Relaxed point defects in ZrPtAu (Cmcm)

Each is one defect in a periodic cell, named by the atoms that it adds and removes. Nearby atoms may have rearranged, and its site needn't be the most stable one. Unless it was free, the lattice is the bulk crystal's, which may come from another functional.

One interstitial O atom (Au6OPt6Zr6), relaxed in r2SCAN with the lattice free:
19
Lattice="4.8504 -0.0489 5.1095 -7.3055 4.5131 -0.012 -14.6005 0.0176 0.0504" pbc="T T T"
O -7.323 2.137 0.519
Pt -2.4 0.924 1.111
Au -17.106 3.788 1.134
Zr -5.042 2.243 1.225
Zr -9.44 2.314 1.166
Zr -14.546 2.427 1.244
Pt -12.014 0.966 1.291
Au -11.972 3.797 1.326
Au -7.207 4.289 1.297
Pt -7.258 0.574 1.882
Zr -2.387 2.145 3.591
Pt -9.649 3.534 3.646
Pt -4.848 3.555 3.642
Au -9.692 0.616 3.691
Au -4.804 0.636 3.778
Zr -12.105 2.15 3.8
Pt -14.52 3.425 3.896
Au 0.045 0.575 3.958
Zr -7.24 2.152 4.034
